Relaxed structures from a DFT study of these cases:
- bis(2,4-dimethylpentadienyl)ruthenium adsorbed on Cu2O(100) with 5.6 bridging OH per nm² (a model of copper's native oxide)
- the reaction O-H* + Ru(dmpd)2 → O-Ru(dmpd)* + Hdmpd (Ru(dmpd)2 = bis(2,4-dimethylpentadienyl)ruthenium) on Cu2O(100) with 5.6 bridging OH per nm² (a model of copper's native oxide)
- the reaction Ru(dmpd)2 → C14H21Ru* + H* (by C-H scission; Ru(dmpd)2 = bis(2,4-dimethylpentadienyl)ruthenium) on Cu2O(100) with 5.6 bridging OH per nm² (a model of copper's native oxide)

They can include metastable forms and reference structures, such as a clean host or a free molecule. Learned potentials proposed many of the starting structures, and made any amorphous part.

A slab (Cu64H16O40), relaxed in r2SCAN+rVV10 with the first 56 atoms held:
120
Lattice="11.9648 0 0 0 11.9648 0 0 0 32.5" pbc="T T F"
H 2.984 0.804 6.008
H 8.967 0.816 6.012
H 5.975 3.802 6.002
H 11.955 3.81 6.005
H 2.991 6.791 6.003
H 8.97 6.787 6
H -0.001 9.783 6.015
H 5.982 9.79 6.003
O 5.976 2.989 6.521
O 11.957 2.994 6.521
O 2.989 5.976 6.522
O 8.971 5.975 6.521
O 5.98 8.975 6.521
O 11.962 8.967 6.53
O 2.984 11.954 6.526
O 8.966 11.963 6.525
Cu 1.565 0.014 7.71
Cu 4.402 0.014 7.711
Cu 7.549 0.019 7.712
Cu 10.384 0.017 7.71
Cu 1.411 3.013 7.706
Cu 4.558 3.011 7.706
Cu 7.394 3.013 7.707
Cu 10.54 3.014 7.707
Cu 1.57 6.001 7.706
Cu 4.406 5.999 7.708
Cu 7.552 5.999 7.706
Cu 10.388 6.001 7.708
Cu 1.416 8.988 7.714
Cu 4.563 8.997 7.706
Cu 7.397 8.995 7.708
Cu 10.542 8.988 7.713
O 5.975 0.001 8.656
O 2.984 2.988 8.651
O 8.967 2.99 8.653
O 5.98 5.982 8.652
O 11.962 5.983 8.652
O 2.992 8.972 8.655
O 8.968 8.971 8.656
O 11.957 11.963 8.655
Cu 2.983 1.487 9.714
Cu 5.978 1.505 9.71
Cu 8.969 1.488 9.714
Cu 11.958 1.503 9.708
Cu 2.985 4.491 9.708
Cu 5.98 4.481 9.716
Cu 8.97 4.493 9.71
Cu 11.96 4.482 9.714
Cu 2.989 7.469 9.715
Cu 5.978 7.486 9.708
Cu 8.969 7.469 9.718
Cu 11.961 7.485 9.71
Cu 2.986 10.476 9.71
Cu 5.977 10.464 9.718
Cu 8.969 10.476 9.71
Cu 11.958 10.46 9.715
O 5.975 2.99 10.792
O 11.962 2.989 10.788
O 2.994 5.977 10.787
O 8.975 5.978 10.792
O 5.981 8.971 10.791
O 11.959 8.97 10.791
O 2.982 11.962 10.792
O 8.973 11.962 10.791
Cu 1.49 2.983 11.863
Cu 4.488 2.986 11.87
Cu 7.473 2.991 11.858
Cu 10.476 2.987 11.869
Cu 1.507 5.976 11.865
Cu 4.486 5.974 11.86
Cu 7.486 5.976 11.869
Cu 10.47 5.976 11.862
Cu 1.489 8.972 11.864
Cu 4.493 8.972 11.869
Cu 7.476 8.962 11.86
Cu 10.473 8.965 11.872
Cu 1.492 11.958 11.87
Cu 4.473 11.958 11.868
Cu 7.478 11.962 11.862
Cu 10.461 11.962 11.87
O 2.988 2.983 12.931
O 8.971 2.996 12.924
O 0.007 5.975 12.923
O 5.984 5.976 12.926
O 2.991 8.973 12.926
O 8.971 8.958 12.931
O 5.977 11.96 12.928
O 11.958 11.958 12.934
Cu 3.002 1.412 13.878
Cu 8.982 1.422 13.869
Cu 0.004 1.566 13.881
Cu 6.007 1.566 13.879
Cu 0.017 4.407 13.875
Cu 5.995 4.4 13.867
Cu 3.01 4.558 13.872
Cu 9 4.563 13.879
Cu 3.012 7.4 13.872
Cu 9.004 7.388 13.881
Cu 0.019 7.543 13.875
Cu 5.996 7.554 13.865
Cu -0.001 10.385 13.879
Cu 6.021 10.389 13.879
Cu 3.006 10.543 13.876
Cu 8.972 10.534 13.874
O 9.037 11.962 15.043
O 5.987 2.988 15.064
O 11.934 2.99 15.056
O 2.991 5.979 15.054
O 8.979 5.975 15.073
O 6.002 8.966 15.062
O 11.932 8.96 15.054
O 2.98 11.959 15.063
H 8.258 0.002 15.61
H 0.763 2.984 15.603
H 6.81 3.015 15.569
H 3.801 5.979 15.578
H 9.795 5.974 15.59
H 6.831 8.934 15.557
H 0.762 8.972 15.601
H 3.787 11.96 15.592

A slab (C7Cu64H26O40Ru), relaxed in r2SCAN+rVV10 with the first 56 atoms held:
138
Lattice="11.9648 0 0 0 11.9648 0 0 0 32.5" pbc="T T F"
H 2.984 0.804 6.008
H 8.967 0.816 6.012
H 5.975 3.802 6.002
H 11.955 3.81 6.005
H 2.991 6.791 6.003
H 8.97 6.787 6
H -0.001 9.783 6.015
H 5.982 9.79 6.003
O 5.976 2.989 6.521
O 11.957 2.994 6.521
O 2.989 5.976 6.522
O 8.971 5.975 6.521
O 5.98 8.975 6.521
O 11.962 8.967 6.53
O 2.984 11.954 6.526
O 8.966 11.963 6.525
Cu 1.565 0.014 7.71
Cu 4.402 0.014 7.711
Cu 7.549 0.019 7.712
Cu 10.384 0.017 7.71
Cu 1.411 3.013 7.706
Cu 4.558 3.011 7.706
Cu 7.394 3.013 7.707
Cu 10.54 3.014 7.707
Cu 1.57 6.001 7.706
Cu 4.406 5.999 7.708
Cu 7.552 5.999 7.706
Cu 10.388 6.001 7.708
Cu 1.416 8.988 7.714
Cu 4.563 8.997 7.706
Cu 7.397 8.995 7.708
Cu 10.542 8.988 7.713
O 5.975 0.001 8.656
O 2.984 2.988 8.651
O 8.967 2.99 8.653
O 5.98 5.982 8.652
O 11.962 5.983 8.652
O 2.992 8.972 8.655
O 8.968 8.971 8.656
O 11.957 11.963 8.655
Cu 2.983 1.487 9.714
Cu 5.978 1.505 9.71
Cu 8.969 1.488 9.714
Cu 11.958 1.503 9.708
Cu 2.985 4.491 9.708
Cu 5.98 4.481 9.716
Cu 8.97 4.493 9.71
Cu 11.96 4.482 9.714
Cu 2.989 7.469 9.715
Cu 5.978 7.486 9.708
Cu 8.969 7.469 9.718
Cu 11.961 7.485 9.71
Cu 2.986 10.476 9.71
Cu 5.977 10.464 9.718
Cu 8.969 10.476 9.71
Cu 11.958 10.46 9.715
O 0.052 2.997 10.797
O 5.937 2.989 10.799
O 2.936 5.971 10.792
O 9.009 5.978 10.796
O 0.015 8.973 10.79
O 6.11 8.972 10.772
O 3.011 11.959 10.794
O 8.81 11.96 10.772
Cu 1.463 0.064 11.78
Cu 10.342 0.075 11.759
Cu 10.496 3.023 11.839
Cu 4.455 5.945 11.829
Cu 7.502 5.954 11.849
Cu 4.613 8.948 11.812
Cu 1.583 8.954 11.76
Cu 1.538 2.946 11.9
Cu 4.479 2.9 11.926
Cu 7.447 2.988 11.853
Cu 1.465 6.002 11.905
Cu 10.482 6.013 11.903
Cu 7.565 8.955 11.892
Cu 10.519 8.972 11.904
Cu 7.376 11.958 11.923
Cu 4.43 11.929 11.966
O 11.866 0.185 12.754
O 3.1 8.928 12.813
O 8.975 2.999 12.881
O 5.974 5.94 12.869
O 3.002 2.788 13.029
O 11.952 6.087 13.012
O 9.036 8.943 12.99
O 5.92 11.95 13.046
Cu 0.093 10.517 13.587
Cu 11.954 1.671 13.841
Cu 3.067 7.366 13.795
Cu 6.045 7.496 13.845
Cu 2.866 10.449 13.833
Cu 2.698 1.197 13.938
Cu 9.097 1.451 13.866
Cu 6.055 1.572 13.947
Cu 3.034 4.43 13.863
Cu 6.026 4.394 13.858
Cu 0.057 4.489 13.901
Cu 9.012 4.55 13.864
Cu 9.014 7.361 13.92
Cu 0.276 7.701 13.867
Cu 6.032 10.351 13.933
Cu 9.097 10.545 13.881
O 0.763 9.237 14.689
O 9.218 0.024 15.025
O 3.043 5.921 14.959
O 6.06 3.016 15.093
O 0.082 3.058 15.072
O 9.003 5.933 15.094
O 6.069 8.89 15.059
O 2.432 11.728 15.161
H 10.108 11.932 15.416
H 0.947 3.05 15.503
H 3.847 5.926 15.494
H 6.902 8.877 15.548
H 6.891 3.044 15.583
H 9.831 5.918 15.591
H 3.12 11.766 15.837
Ru 0.594 10.596 16.154
H 10.443 8.865 16.306
H 11.89 1.339 16.777
H 0.275 7.395 16.852
C 10.839 9.684 16.911
C 11.721 0.339 17.169
H 10.073 10.369 17.258
H 10.688 0.171 17.454
H 2.189 1.385 17.478
C 0.013 9.341 17.705
C 0.486 7.916 17.79
C 0.824 11.757 17.932
H 1.559 7.849 17.977
C 2.048 0.613 18.238
H 2.954 0.003 18.294
C 0.865 10.364 18.253
H 11.925 7.389 18.592
H 1.787 10.009 18.707
H 1.936 1.124 19.198

A slab (C7Cu64H26O40Ru), relaxed in r2SCAN+rVV10 with the first 56 atoms held:
138
Lattice="11.9648 0 0 0 11.9648 0 0 0 32.5" pbc="T T F"
H 2.984 0.804 6.008
H 8.967 0.816 6.012
H 5.975 3.802 6.002
H 11.955 3.81 6.005
H 2.991 6.791 6.003
H 8.97 6.787 6
H -0.001 9.783 6.015
H 5.982 9.79 6.003
O 5.976 2.989 6.521
O 11.957 2.994 6.521
O 2.989 5.976 6.522
O 8.971 5.975 6.521
O 5.98 8.975 6.521
O 11.962 8.967 6.53
O 2.984 11.954 6.526
O 8.966 11.963 6.525
Cu 1.565 0.014 7.71
Cu 4.402 0.014 7.711
Cu 7.549 0.019 7.712
Cu 10.384 0.017 7.71
Cu 1.411 3.013 7.706
Cu 4.558 3.011 7.706
Cu 7.394 3.013 7.707
Cu 10.54 3.014 7.707
Cu 1.57 6.001 7.706
Cu 4.406 5.999 7.708
Cu 7.552 5.999 7.706
Cu 10.388 6.001 7.708
Cu 1.416 8.988 7.714
Cu 4.563 8.997 7.706
Cu 7.397 8.995 7.708
Cu 10.542 8.988 7.713
O 5.975 0.001 8.656
O 2.984 2.988 8.651
O 8.967 2.99 8.653
O 5.98 5.982 8.652
O 11.962 5.983 8.652
O 2.992 8.972 8.655
O 8.968 8.971 8.656
O 11.957 11.963 8.655
Cu 2.983 1.487 9.714
Cu 5.978 1.505 9.71
Cu 8.969 1.488 9.714
Cu 11.958 1.503 9.708
Cu 2.985 4.491 9.708
Cu 5.98 4.481 9.716
Cu 8.97 4.493 9.71
Cu 11.96 4.482 9.714
Cu 2.989 7.469 9.715
Cu 5.978 7.486 9.708
Cu 8.969 7.469 9.718
Cu 11.961 7.485 9.71
Cu 2.986 10.476 9.71
Cu 5.977 10.464 9.718
Cu 8.969 10.476 9.71
Cu 11.958 10.46 9.715
O 0.049 2.997 10.797
O 5.939 2.989 10.799
O 2.936 5.971 10.792
O 9.01 5.978 10.796
O 0.009 8.973 10.79
O 6.114 8.972 10.772
O 3.013 11.959 10.793
O 8.813 11.96 10.773
Cu 1.464 0.064 11.78
Cu 10.345 0.074 11.762
Cu 10.494 3.021 11.841
Cu 4.456 5.944 11.829
Cu 7.503 5.953 11.849
Cu 4.615 8.944 11.807
Cu 1.58 8.953 11.756
Cu 1.536 2.949 11.899
Cu 4.479 2.904 11.925
Cu 7.448 2.985 11.855
Cu 1.464 6.003 11.906
Cu 10.481 6.017 11.905
Cu 7.567 8.958 11.894
Cu 10.516 8.975 11.909
Cu 7.38 11.959 11.922
Cu 4.432 11.929 11.964
O 11.87 0.185 12.755
O 3.099 8.919 12.804
O 8.975 2.993 12.884
O 5.976 5.939 12.868
O 3.002 2.795 13.026
O 11.951 6.093 13.013
O 9.034 8.949 12.997
O 5.923 11.951 13.043
Cu 0.104 10.52 13.591
Cu 11.961 1.672 13.841
Cu 3.069 7.362 13.795
Cu 6.034 7.496 13.844
Cu 2.883 10.442 13.825
Cu 2.712 1.2 13.934
Cu 9.108 1.448 13.873
Cu 6.045 1.572 13.948
Cu 3.035 4.435 13.864
Cu 6.02 4.392 13.858
Cu 0.062 4.494 13.9
Cu 9.004 4.547 13.863
Cu 9.004 7.365 13.921
Cu 0.285 7.705 13.867
Cu 6.011 10.352 13.933
Cu 9.111 10.548 13.892
O 0.779 9.239 14.688
O 9.236 0.025 15.036
O 3.045 5.922 14.965
O 6.049 3.016 15.094
O 0.091 3.062 15.069
O 8.988 5.933 15.09
O 6.042 8.89 15.059
O 2.46 11.726 15.153
H 10.128 11.936 15.424
H 0.955 3.056 15.5
H 3.851 5.926 15.497
H 6.878 3.043 15.587
H 9.812 5.917 15.592
H 6.871 8.88 15.554
H 3.149 11.766 15.827
Ru 0.629 10.598 16.156
H 10.471 8.876 16.327
H 11.944 1.343 16.784
H 0.291 7.396 16.856
C 10.877 9.692 16.929
C 11.773 0.344 17.178
H 10.118 10.381 17.283
H 10.742 0.181 17.472
H 2.245 1.383 17.468
C 0.058 9.344 17.712
C 0.53 7.918 17.786
H 1.607 7.848 17.945
C 0.881 11.757 17.933
C 2.111 0.607 18.225
C 0.92 10.364 18.251
H 3.016 11.959 18.267
H 0.023 7.395 18.603
H 1.847 10.004 18.693
H 2.015 1.115 19.19

A slab (C14Cu64H38O40Ru), relaxed in r2SCAN+rVV10 with the first 56 atoms held:
157
Lattice="11.9648 0 0 0 11.9648 0 0 0 32.5" pbc="T T F"
H 2.984 0.804 6.008
H 8.967 0.816 6.012
H 5.975 3.802 6.002
H 11.955 3.81 6.005
H 2.991 6.791 6.003
H 8.97 6.787 6
H -0.001 9.783 6.015
H 5.982 9.79 6.003
O 5.976 2.989 6.521
O 11.957 2.994 6.521
O 2.989 5.976 6.522
O 8.971 5.975 6.521
O 5.98 8.975 6.521
O 11.962 8.967 6.53
O 2.984 11.954 6.526
O 8.966 11.963 6.525
Cu 1.565 0.014 7.71
Cu 4.402 0.014 7.711
Cu 7.549 0.019 7.712
Cu 10.384 0.017 7.71
Cu 1.411 3.013 7.706
Cu 4.558 3.011 7.706
Cu 7.394 3.013 7.707
Cu 10.54 3.014 7.707
Cu 1.57 6.001 7.706
Cu 4.406 5.999 7.708
Cu 7.552 5.999 7.706
Cu 10.388 6.001 7.708
Cu 1.416 8.988 7.714
Cu 4.563 8.997 7.706
Cu 7.397 8.995 7.708
Cu 10.542 8.988 7.713
O 5.975 0.001 8.656
O 2.984 2.988 8.651
O 8.967 2.99 8.653
O 5.98 5.982 8.652
O 11.962 5.983 8.652
O 2.992 8.972 8.655
O 8.968 8.971 8.656
O 11.957 11.963 8.655
Cu 2.983 1.487 9.714
Cu 5.978 1.505 9.71
Cu 8.969 1.488 9.714
Cu 11.958 1.503 9.708
Cu 2.985 4.491 9.708
Cu 5.98 4.481 9.716
Cu 8.97 4.493 9.71
Cu 11.96 4.482 9.714
Cu 2.989 7.469 9.715
Cu 5.978 7.486 9.708
Cu 8.969 7.469 9.718
Cu 11.961 7.485 9.71
Cu 2.986 10.476 9.71
Cu 5.977 10.464 9.718
Cu 8.969 10.476 9.71
Cu 11.958 10.46 9.715
O 9.017 0 10.793
O 6.074 2.989 10.788
O 11.878 2.989 10.775
O 3.006 5.979 10.79
O 8.995 5.975 10.799
O 0.045 8.969 10.794
O 5.824 8.97 10.792
O 2.995 11.963 10.785
Cu 4.503 0.016 11.838
Cu 1.435 3.008 11.787
Cu 4.54 3.004 11.792
Cu 1.514 5.963 11.847
Cu 4.52 5.965 11.817
Cu 7.368 8.979 11.782
Cu 10.443 8.972 11.767
Cu 10.503 0.004 11.886
Cu 7.548 2.991 11.894
Cu 10.447 2.984 11.92
Cu 7.492 5.995 11.864
Cu 10.498 5.985 11.872
Cu 1.522 11.96 11.884
Cu 7.512 11.957 11.851
Cu 1.472 9.012 11.967
Cu 4.398 8.971 11.974
O 2.98 3.042 12.762
O 8.903 8.991 12.78
O 6.002 0.004 12.906
O 0.048 6.001 12.933
O 5.978 6.002 12.927
O 8.997 2.987 13.038
O 0.041 11.948 12.961
O 2.933 9.047 13.086
Cu 3.131 1.537 13.784
Cu 6.094 4.396 13.826
Cu 3.219 4.525 13.798
Cu 8.92 7.449 13.799
Cu 6.11 7.592 13.84
Cu 11.694 7.585 13.827
Cu 11.621 10.354 13.801
Cu 8.896 10.525 13.817
Cu 8.954 1.376 13.926
Cu 0.014 1.567 13.885
Cu 6.095 1.576 13.854
Cu 0.018 4.437 13.884
Cu 8.97 4.603 13.911
Cu 6.04 10.396 13.867
Cu 3.166 10.688 13.893
Cu 2.267 8.372 14.7
O 11.08 8.964 14.902
O 3.275 0.191 15.021
O 6.118 2.995 15.041
O 11.942 3.006 15.043
O 8.856 6.063 15.038
H 4.377 6.217 15.033
O 6.069 8.978 15.068
O 8.9 11.892 15.081
O 3.538 5.743 15.177
H 2.858 6.485 15.345
H 4.147 0.226 15.437
H 6.961 3.022 15.513
H 6.909 8.967 15.547
H 8.051 11.904 15.539
H 0.758 2.991 15.609
H 9.637 6.111 15.605
H 11.612 9.031 15.722
H 11.422 11.11 16.211
H 0.711 7.146 16.258
C 1.65 7.692 16.329
H 1.185 11.635 16.363
H 4.283 7.976 16.849
C 0.353 11.127 16.83
H 2.804 11.343 17.01
H 11.181 7.435 17.125
H 4.145 6.382 17.599
C 2.319 7.486 17.576
C 3.823 7.425 17.672
H 3.942 10.09 17.664
C 2.971 10.572 17.741
Ru 1.145 9.319 17.867
H 9.936 10.925 17.916
C 11.304 8.086 17.98
C 0.073 11.222 18.222
H 10.369 8.54 18.301
H 4.199 7.824 18.615
H 10.355 0.46 18.731
C 10.604 11.361 18.659
C 1.604 7.392 18.811
C 0.24 7.758 19.041
C 2.412 10.651 19.04
C 1.054 11.051 19.235
H 10.412 10.901 19.63
H 2.211 7.266 19.705
H 3.964 9.516 20.003
C 3.202 10.252 20.258
H 0.685 11.028 20.257
C 11.756 7.889 20.474
H 10.998 8.667 20.567
H 3.722 11.128 20.658
H 11.299 6.952 20.807
H 2.57 9.846 21.049
H 0.617 8.12 21.148
